Relaxed structures: Pm-3m CoAl(100) on I4/mcm Ta2Ni(211)

10 cells of CoAl(100) on 2 of Ta2Ni(211), with [011] along [01-1]; the film is strained by −1.2% and −2.1% in the plane and +1.3% along its normal. The learned potential PET-MAD placed the film on the substrate, for up to three pairs of terminations. DFT then relaxed up to 6 Å on each side of the interface, with the rest of the substrate held and the rest of the film rigid, and the same atoms of each slab alone.

The interface (50 Al, 50 Co, 20 Ni and 40 Ta atoms), relaxed in r2SCAN+rVV10:
160
Lattice="-1.473 7.6941 0 -9.9698 0 0 0 0 40.32" pbc="T T F"
Ni -9.591 3.027 7.368
Ni -4.606 3.027 7.368
Ni -5.794 1.19 8.328
Ni -0.809 1.19 8.328
Ta -8.362 4.68 8.737
Ta -3.377 4.68 8.737
Ta -8.292 1.68 9.002
Ta -3.307 1.68 9.002
Ta -11.035 6.703 9.009
Ta -6.05 6.703 9.009
Ta -5.959 3.592 9.371
Ta -0.974 3.592 9.371
Ni -8.551 7.125 9.396
Ni -3.566 7.125 9.396
Ni -9.674 5.39 10.716
Ni -4.689 5.39 10.716
Ta -5.766 1.193 10.923
Ta -0.781 1.193 10.923
Ta -8.344 3.16 11.275
Ta -3.359 3.16 11.275
Ta -7.201 5.834 11.362
Ta -2.216 5.834 11.362
Ta -8.319 0.107 11.671
Ta -3.334 0.107 11.671
Ni -5.859 3.633 11.916
Ni -0.874 3.633 11.916
Ni -7.043 1.881 13.088
Ni -2.058 1.881 13.088
Ta -9.578 5.411 13.306
Ta -4.593 5.411 13.306
Ta -7.196 7.381 13.631
Ta -2.199 7.384 13.64
Ta -4.562 2.314 13.742
Ta -9.538 2.328 13.762
Ta -2.159 4.32 14.041
Ta -7.147 4.303 14.078
Ni -3.239 0.136 14.281
Ni -8.22 0.155 14.288
Ni -10.863 6.127 15.521
Ni -5.883 6.084 15.507
Ta -6.939 1.931 15.745
Ta -1.982 1.954 15.677
Ta -9.509 3.892 16.031
Ta -4.539 3.899 15.973
Ta -8.378 6.59 16.11
Ta -3.407 6.568 16.116
Ta -9.527 0.922 16.449
Ta -4.519 0.787 16.49
Ni -2.011 4.366 16.636
Ni -7.045 4.344 16.735
Ni -3.241 2.553 17.842
Ni -8.226 2.548 18.093
Ta -5.779 6.151 18.2
Ta -10.941 6.545 18.209
Ta -2.024 0.442 18.399
Ta -5.659 3.035 18.422
Ta -6.74 0.341 18.459
Ta -0.764 3.098 18.546
Ta -8.568 5.118 18.627
Ta -3.261 4.893 18.658
Co -4.4 0.821 19.332
Co -0.296 1.105 20.019
Co -2.731 2.796 20.158
Co -1.11 5.019 20.194
Co -6.742 2.02 20.285
Co -8.832 3.429 20.323
Co -5.078 4.449 20.292
Co -7.216 5.932 20.301
Co -3.408 6.618 20.277
Co -9.582 7.272 20.281
Al -4.67 2.347 21.545
Al -6.15 0.12 21.623
Al -2.386 0.864 21.554
Al -0.81 3.081 21.619
Al -8.521 1.531 21.728
Al -6.934 3.951 21.713
Al -3.08 4.667 21.664
Al -9.193 5.422 21.679
Al -5.351 6.342 21.682
Al -1.529 6.967 21.674
Co -0.453 1.205 23.118
Co -6.556 1.991 23.112
Co -2.736 2.737 23.071
Co -8.861 3.511 23.123
Co -5.006 4.306 23.104
Co -1.164 5.046 23.11
Co -7.287 5.87 23.126
Co -3.454 6.628 23.111
Co -9.579 7.356 23.136
Co -4.274 0.479 23.153
Al -2.359 0.839 24.544
Al -8.485 1.599 24.545
Al -4.642 2.386 24.538
Al -0.813 3.135 24.535
Al -6.93 3.919 24.538
Al -3.09 4.681 24.528
Al -9.216 5.445 24.546
Al -5.373 6.228 24.543
Al -1.538 6.983 24.542
Al -6.192 0.074 24.55
Co -4.274 0.451 25.983
Co -0.434 1.221 25.983
Co -6.563 1.99 25.983
Co -2.722 2.76 25.983
Co -8.852 3.529 25.983
Co -5.011 4.298 25.983
Co -1.17 5.068 25.983
Co -7.3 5.837 25.983
Co -3.459 6.607 25.983
Co -9.588 7.376 25.983
Al -6.195 0.067 27.41
Al -2.354 0.836 27.41
Al -8.483 1.605 27.41
Al -4.643 2.375 27.41
Al -0.802 3.144 27.41
Al -6.931 3.914 27.41
Al -3.091 4.683 27.41
Al -9.22 5.453 27.41
Al -5.379 6.222 27.41
Al -1.539 6.991 27.41
Co -4.273 0.452 28.824
Co -0.433 1.221 28.824
Co -6.562 1.991 28.824
Co -2.721 2.76 28.824
Co -8.851 3.53 28.824
Co -5.01 4.299 28.824
Co -1.169 5.068 28.824
Co -7.298 5.838 28.824
Co -3.458 6.607 28.824
Co -9.587 7.377 28.824
Al -6.195 0.067 30.239
Al -2.354 0.836 30.239
Al -8.483 1.605 30.239
Al -4.643 2.375 30.239
Al -0.802 3.144 30.239
Al -6.931 3.914 30.239
Al -3.091 4.683 30.239
Al -9.22 5.452 30.239
Al -5.379 6.222 30.239
Al -1.539 6.991 30.239
Co -4.274 0.452 31.706
Co -0.433 1.221 31.706
Co -6.563 1.991 31.706
Co -2.722 2.76 31.706
Co -8.851 3.529 31.706
Co -5.011 4.299 31.706
Co -1.17 5.068 31.706
Co -7.299 5.838 31.706
Co -3.458 6.607 31.706
Co -9.588 7.376 31.706
Al -6.195 0.069 33.063
Al -2.354 0.838 33.063
Al -8.483 1.607 33.063
Al -4.643 2.377 33.063
Al -0.802 3.146 33.063
Al -6.931 3.916 33.063
Al -3.091 4.685 33.063
Al -9.22 5.454 33.063
Al -5.379 6.224 33.063
Al -1.539 6.993 33.063

The strained slab of Pm-3m CoAl(100) alone (50 Al and 50 Co atoms), relaxed in r2SCAN+rVV10:
100
Lattice="-1.473 7.6941 0 -9.9698 0 0 0 0 25.92" pbc="T T F"
Co -4.311 0.444 6.557
Co -0.47 1.213 6.557
Co -6.599 1.983 6.557
Co -2.759 2.752 6.557
Co -8.888 3.522 6.557
Co -5.047 4.291 6.557
Co -1.207 5.061 6.557
Co -7.336 5.83 6.557
Co -3.495 6.599 6.557
Co -9.624 7.369 6.557
Al -6.231 0.059 7.878
Al -2.39 0.829 7.878
Al -8.52 1.598 7.878
Al -4.679 2.368 7.878
Al -0.838 3.137 7.878
Al -6.968 3.906 7.878
Al -3.127 4.676 7.878
Al -9.256 5.445 7.878
Al -5.415 6.215 7.878
Al -1.575 6.984 7.878
Co -4.311 0.444 9.354
Co -0.47 1.213 9.354
Co -6.599 1.983 9.354
Co -2.759 2.752 9.354
Co -8.888 3.522 9.354
Co -5.047 4.291 9.354
Co -1.207 5.061 9.354
Co -7.336 5.83 9.354
Co -3.495 6.599 9.354
Co -9.624 7.369 9.354
Al -6.231 0.059 10.758
Al -2.39 0.829 10.758
Al -8.52 1.598 10.758
Al -4.679 2.368 10.758
Al -0.838 3.137 10.758
Al -6.968 3.906 10.758
Al -3.127 4.676 10.758
Al -9.256 5.445 10.758
Al -5.415 6.215 10.758
Al -1.575 6.984 10.758
Co -4.311 0.444 12.199
Co -0.47 1.213 12.199
Co -6.599 1.983 12.199
Co -2.759 2.752 12.199
Co -8.888 3.522 12.199
Co -5.047 4.291 12.199
Co -1.207 5.061 12.199
Co -7.336 5.83 12.199
Co -3.495 6.599 12.199
Co -9.624 7.369 12.199
Al -6.231 0.059 13.626
Al -2.39 0.829 13.626
Al -8.52 1.598 13.626
Al -4.679 2.368 13.626
Al -0.838 3.137 13.626
Al -6.968 3.906 13.626
Al -3.127 4.676 13.626
Al -9.256 5.445 13.626
Al -5.415 6.215 13.626
Al -1.575 6.984 13.626
Co -4.309 0.445 15.04
Co -0.469 1.214 15.04
Co -6.598 1.983 15.04
Co -2.757 2.753 15.04
Co -8.887 3.522 15.04
Co -5.046 4.292 15.04
Co -1.205 5.061 15.04
Co -7.335 5.831 15.04
Co -3.494 6.6 15.04
Co -9.623 7.369 15.04
Al -6.231 0.059 16.455
Al -2.39 0.829 16.455
Al -8.52 1.598 16.455
Al -4.679 2.368 16.455
Al -0.838 3.137 16.455
Al -6.967 3.906 16.455
Al -3.127 4.676 16.455
Al -9.256 5.445 16.455
Al -5.415 6.215 16.455
Al -1.575 6.984 16.455
Co -4.31 0.444 17.922
Co -0.47 1.214 17.922
Co -6.599 1.983 17.922
Co -2.758 2.753 17.922
Co -8.887 3.522 17.922
Co -5.047 4.292 17.922
Co -1.206 5.061 17.922
Co -7.335 5.83 17.922
Co -3.495 6.6 17.922
Co -9.624 7.369 17.922
Al -6.231 0.061 19.279
Al -2.39 0.831 19.279
Al -8.519 1.6 19.279
Al -4.679 2.369 19.279
Al -0.838 3.139 19.279
Al -6.967 3.908 19.279
Al -3.127 4.678 19.279
Al -9.256 5.447 19.279
Al -5.415 6.217 19.279
Al -1.575 6.986 19.279

The interface (50 Al, 50 Co, 20 Ni and 40 Ta atoms), relaxed in r2SCAN+rVV10:
160
Lattice="-1.473 7.6941 0 -9.9698 0 0 0 0 38.4" pbc="T T F"
Ni -5.793 1.242 6.787
Ni -0.808 1.242 6.787
Ta -8.336 4.657 7.16
Ta -3.351 4.657 7.16
Ta -11.044 6.683 7.433
Ta -6.059 6.683 7.433
Ta -8.337 1.677 7.49
Ta -3.352 1.677 7.49
Ta -5.911 3.6 7.813
Ta -0.926 3.6 7.813
Ni -8.566 7.12 7.819
Ni -3.581 7.12 7.819
Ni -9.66 5.392 9.15
Ni -4.675 5.392 9.15
Ta -5.78 1.193 9.328
Ta -0.796 1.193 9.328
Ta -8.339 3.164 9.703
Ta -3.354 3.164 9.703
Ta -7.194 5.835 9.774
Ta -2.209 5.835 9.774
Ta -8.327 0.111 10.098
Ta -3.342 0.111 10.098
Ni -5.856 3.628 10.335
Ni -0.871 3.628 10.335
Ni -7.034 1.878 11.522
Ni -2.05 1.878 11.522
Ta -9.578 5.411 11.728
Ta -4.593 5.411 11.728
Ta -7.194 7.385 12.054
Ta -2.21 7.385 12.054
Ta -9.536 2.331 12.164
Ta -4.551 2.331 12.164
Ta -7.142 4.32 12.487
Ta -2.158 4.33 12.483
Ni -8.206 0.129 12.707
Ni -3.23 0.141 12.698
Ni -10.847 6.09 13.946
Ni -5.887 6.112 13.943
Ta -6.938 1.935 14.108
Ta -1.962 1.951 14.108
Ta -9.536 3.888 14.447
Ta -4.577 3.889 14.46
Ta -3.378 6.577 14.54
Ta -8.395 6.558 14.62
Ta -9.505 0.793 14.837
Ta -4.518 0.834 14.832
Ni -7.018 4.348 15.098
Ni -2.092 4.392 15.093
Ni -8.161 2.537 16.23
Ni -3.216 2.642 16.288
Ta -5.989 6.265 16.629
Ta -10.785 6.125 16.692
Ta -1.833 0.28 16.86
Ta -0.898 3.127 16.903
Ta -5.739 2.95 17.028
Ta -7.036 0.314 17.061
Ta -3.577 5.033 17.137
Ta -8.307 4.713 17.236
Ni -4.165 0.931 17.337
Ni -9.511 1.141 17.342
Co -7.709 2.434 18.697
Co -6.075 4.748 18.732
Co -3.766 3.119 18.768
Co -4.559 6.955 18.816
Co -1.571 1.638 18.867
Co -9.987 4.055 18.923
Co -2.159 5.5 18.907
Co -8.453 6.318 18.922
Co -5.537 0.833 18.997
Co -10.657 7.592 19.026
Al -9.604 2 20.228
Al -5.769 2.805 20.223
Al -4.176 5.057 20.243
Al -3.493 1.21 20.268
Al -1.924 3.542 20.311
Al -8.014 4.314 20.259
Al -6.489 6.606 20.296
Al -2.672 7.39 20.299
Al -7.36 0.508 20.365
Al -10.309 5.829 20.446
Co -7.692 2.41 21.745
Co -3.849 3.148 21.733
Co -6.118 4.69 21.732
Co -4.579 6.991 21.745
Co -9.249 0.085 21.789
Co -5.403 0.856 21.753
Co -1.559 1.615 21.752
Co -9.96 3.902 21.768
Co -2.303 5.456 21.78
Co -8.397 6.227 21.788
Al -7.315 0.468 23.185
Al -3.478 1.23 23.171
Al -9.607 1.999 23.184
Al -5.764 2.771 23.17
Al -1.927 3.533 23.179
Al -8.044 4.308 23.184
Al -4.216 5.071 23.177
Al -10.34 5.843 23.196
Al -6.492 6.619 23.18
Al -2.668 7.386 23.186
Co -9.236 0.076 24.621
Co -5.396 0.845 24.621
Co -1.555 1.615 24.621
Co -7.684 2.384 24.621
Co -3.844 3.153 24.621
Co -9.973 3.923 24.621
Co -6.132 4.692 24.621
Co -2.292 5.462 24.621
Co -8.421 6.231 24.621
Co -4.58 7 24.621
Al -7.316 0.46 26.048
Al -3.475 1.23 26.048
Al -9.605 1.999 26.048
Al -5.764 2.769 26.048
Al -1.923 3.538 26.048
Al -8.053 4.308 26.048
Al -4.212 5.077 26.048
Al -10.341 5.846 26.048
Al -6.5 6.616 26.048
Al -2.66 7.385 26.048
Co -9.235 0.076 27.463
Co -5.395 0.846 27.463
Co -1.554 1.615 27.463
Co -7.683 2.385 27.463
Co -3.842 3.154 27.463
Co -9.972 3.923 27.463
Co -6.131 4.693 27.463
Co -2.291 5.462 27.463
Co -8.42 6.232 27.463
Co -4.579 7.001 27.463
Al -7.316 0.46 28.877
Al -3.475 1.23 28.877
Al -9.605 1.999 28.877
Al -5.764 2.769 28.877
Al -1.923 3.538 28.877
Al -8.053 4.308 28.877
Al -4.212 5.077 28.877
Al -10.341 5.846 28.877
Al -6.5 6.616 28.877
Al -2.66 7.385 28.877
Co -9.236 0.076 30.344
Co -5.395 0.846 30.344
Co -1.555 1.615 30.344
Co -7.684 2.384 30.344
Co -3.843 3.154 30.344
Co -9.972 3.923 30.344
Co -6.132 4.693 30.344
Co -2.291 5.462 30.344
Co -8.42 6.231 30.344
Co -4.58 7.001 30.344
Al -7.316 0.462 31.701
Al -3.475 1.232 31.701
Al -9.604 2.001 31.701
Al -5.764 2.771 31.701
Al -1.923 3.54 31.701
Al -8.053 4.309 31.701
Al -4.212 5.079 31.701
Al -10.341 5.848 31.701
Al -6.5 6.618 31.701
Al -2.66 7.387 31.701

The interface (50 Al, 50 Co, 20 Ni and 40 Ta atoms), relaxed in r2SCAN+rVV10:
160
Lattice="-1.473 7.6941 0 -9.9698 0 0 0 0 38.4" pbc="T T F"
Ta -8.346 4.653 6.851
Ta -3.361 4.653 6.851
Ta -11.069 6.725 7.138
Ta -6.084 6.725 7.138
Ta -8.257 1.674 7.194
Ta -3.272 1.674 7.194
Ta -5.924 3.61 7.469
Ta -0.939 3.61 7.469
Ni -8.564 7.118 7.522
Ni -3.579 7.118 7.522
Ni -9.674 5.386 8.836
Ni -4.689 5.386 8.836
Ta -5.757 1.218 8.916
Ta -0.772 1.218 8.916
Ta -8.336 3.167 9.369
Ta -3.351 3.167 9.369
Ta -7.19 5.831 9.45
Ta -2.205 5.831 9.45
Ta -8.328 0.114 9.772
Ta -3.343 0.114 9.772
Ni -5.852 3.63 9.998
Ni -0.867 3.63 9.998
Ni -7.026 1.874 11.17
Ni -2.041 1.874 11.17
Ta -9.566 5.424 11.421
Ta -4.581 5.424 11.421
Ta -7.194 7.385 11.715
Ta -2.21 7.385 11.715
Ta -9.536 2.331 11.825
Ta -4.551 2.331 11.825
Ta -7.152 4.304 12.151
Ta -2.167 4.304 12.151
Ni -8.214 0.14 12.369
Ni -3.229 0.14 12.369
Ni -10.88 6.084 13.502
Ni -5.844 6.086 13.614
Ta -1.966 1.911 13.799
Ta -6.93 1.985 13.762
Ta -9.524 3.855 14.146
Ta -4.533 3.883 14.173
Ta -8.33 6.54 14.16
Ta -3.397 6.569 14.292
Ta -9.504 0.851 14.501
Ta -4.509 0.798 14.574
Ni -2.047 4.303 14.772
Ni -7.041 4.391 14.816
Ta -10.677 6.065 15.912
Ni -3.176 2.536 15.998
Ni -8.221 2.662 16.018
Ta -6.991 0.49 16.309
Ta -5.646 6.09 16.292
Ta -2.011 0.337 16.74
Ta -5.813 3.142 16.693
Ta -0.716 2.953 16.768
Ni -9.273 0.858 17.04
Ta -3.21 4.751 17.046
Ta -8.441 5.017 16.992
Ni -4.49 1.073 17.147
Ni -1.702 6.633 17.881
Ni -7.271 7.065 17.906
Co -2.607 2.38 18.492
Co -10.841 4.595 18.543
Co -8.627 3.006 18.559
Co -9.482 6.922 18.626
Co -6.453 1.579 18.666
Co -4.865 3.918 18.787
Co -6.918 5.09 18.819
Co -0.48 0.928 18.913
Co -3.626 6.242 18.895
Co -5.44 7.622 19.004
Al -4.492 1.941 20.142
Al -2.908 4.248 20.129
Al -9.02 4.976 20.108
Al -8.362 1.14 20.168
Al -0.662 2.798 20.174
Al -1.415 6.557 20.244
Al -6.794 3.349 20.284
Al -7.531 7.296 20.25
Al -2.211 0.489 20.358
Al -5.268 5.718 20.421
Co -4.14 0.015 21.72
Co -0.284 0.805 21.693
Co -6.417 1.509 21.696
Co -2.59 2.366 21.699
Co -8.721 3.072 21.678
Co -4.851 3.81 21.711
Co -1.02 4.637 21.657
Co -7.188 5.354 21.703
Co -3.305 6.15 21.707
Co -9.444 6.911 21.658
Al -2.207 0.397 23.125
Al -8.339 1.15 23.108
Al -4.501 1.921 23.128
Al -0.662 2.706 23.113
Al -6.793 3.448 23.12
Al -2.94 4.244 23.124
Al -9.09 4.995 23.112
Al -5.241 5.764 23.134
Al -1.39 6.55 23.112
Al -7.535 7.298 23.122
Co -4.133 0 24.563
Co -0.292 0.769 24.563
Co -6.422 1.538 24.563
Co -2.581 2.308 24.563
Co -8.71 3.077 24.563
Co -4.87 3.847 24.563
Co -1.029 4.616 24.563
Co -7.158 5.386 24.563
Co -3.317 6.155 24.563
Co -9.447 6.924 24.563
Al -2.213 0.384 25.99
Al -8.342 1.154 25.99
Al -4.501 1.923 25.99
Al -0.661 2.693 25.99
Al -6.79 3.462 25.99
Al -2.949 4.231 25.99
Al -9.078 5.001 25.99
Al -5.238 5.77 25.99
Al -1.397 6.54 25.99
Al -7.526 7.309 25.99
Co -4.132 0 27.404
Co -0.291 0.77 27.404
Co -6.42 1.539 27.404
Co -2.58 2.308 27.404
Co -8.709 3.078 27.404
Co -4.868 3.847 27.404
Co -1.028 4.617 27.404
Co -7.157 5.386 27.404
Co -3.316 6.155 27.404
Co -9.445 6.925 27.404
Al -2.213 0.384 28.819
Al -8.342 1.154 28.819
Al -4.501 1.923 28.819
Al -0.661 2.692 28.819
Al -6.79 3.462 28.819
Al -2.949 4.231 28.819
Al -9.078 5.001 28.819
Al -5.238 5.77 28.819
Al -1.397 6.54 28.819
Al -7.526 7.309 28.819
Co -4.133 0 30.286
Co -0.292 0.769 30.286
Co -6.421 1.539 30.286
Co -2.58 2.308 30.286
Co -8.71 3.078 30.286
Co -4.869 3.847 30.286
Co -1.028 4.617 30.286
Co -7.158 5.386 30.286
Co -3.317 6.155 30.286
Co -9.446 6.925 30.286
Al -2.213 0.386 31.643
Al -8.342 1.156 31.643
Al -4.501 1.925 31.643
Al -0.66 2.694 31.643
Al -6.79 3.464 31.643
Al -2.949 4.233 31.643
Al -9.078 5.003 31.643
Al -5.238 5.772 31.643
Al -1.397 6.542 31.643
Al -7.526 7.311 31.643

The slab of I4/mcm Ta2Ni(211) alone (20 Ni and 40 Ta atoms), relaxed in r2SCAN+rVV10:
60
Lattice="-1.473 7.6941 0 -9.9698 0 0 0 0 25.6" pbc="T T F"
Ta -8.346 4.653 7.181
Ta -3.361 4.653 7.181
Ta -8.257 1.674 7.524
Ta -3.272 1.674 7.524
Ta -11.069 6.725 7.468
Ta -6.084 6.725 7.468
Ta -5.924 3.61 7.799
Ta -0.939 3.61 7.799
Ni -8.564 7.118 7.852
Ni -3.579 7.118 7.852
Ta -5.757 1.218 9.246
Ta -0.772 1.218 9.246
Ni -9.674 5.386 9.166
Ni -4.689 5.386 9.166
Ta -8.336 3.167 9.699
Ta -3.351 3.167 9.699
Ta -7.19 5.831 9.78
Ta -2.205 5.831 9.78
Ta -8.328 0.114 10.102
Ta -3.343 0.114 10.102
Ni -5.852 3.63 10.328
Ni -0.867 3.63 10.328
Ni -7.026 1.874 11.5
Ni -2.041 1.874 11.5
Ta -9.566 5.424 11.751
Ta -4.581 5.424 11.751
Ta -7.194 7.385 12.045
Ta -2.21 7.385 12.045
Ta -9.536 2.331 12.155
Ta -4.551 2.331 12.155
Ta -7.152 4.304 12.481
Ta -2.167 4.304 12.481
Ni -8.214 0.14 12.699
Ni -3.229 0.14 12.699
Ni -10.872 6.1 13.896
Ni -5.887 6.1 13.896
Ta -6.929 1.931 14.128
Ta -1.944 1.931 14.128
Ta -9.527 3.885 14.451
Ta -4.542 3.885 14.451
Ta -8.377 6.565 14.545
Ta -3.392 6.565 14.545
Ta -9.471 0.838 14.887
Ta -4.486 0.838 14.887
Ni -7.039 4.341 15.094
Ni -2.054 4.341 15.094
Ni -8.164 2.607 16.449
Ni -3.179 2.607 16.449
Ta -10.784 6.139 16.49
Ta -5.799 6.139 16.49
Ta -6.923 0.371 16.837
Ta -1.938 0.372 16.837
Ta -5.685 3.021 16.845
Ta -0.7 3.021 16.845
Ta -8.362 5.065 17.082
Ta -3.377 5.065 17.082
Ni -9.431 0.859 17.479
Ni -4.446 0.859 17.479
Ni -7.089 6.711 18.497
Ni -2.105 6.711 18.497
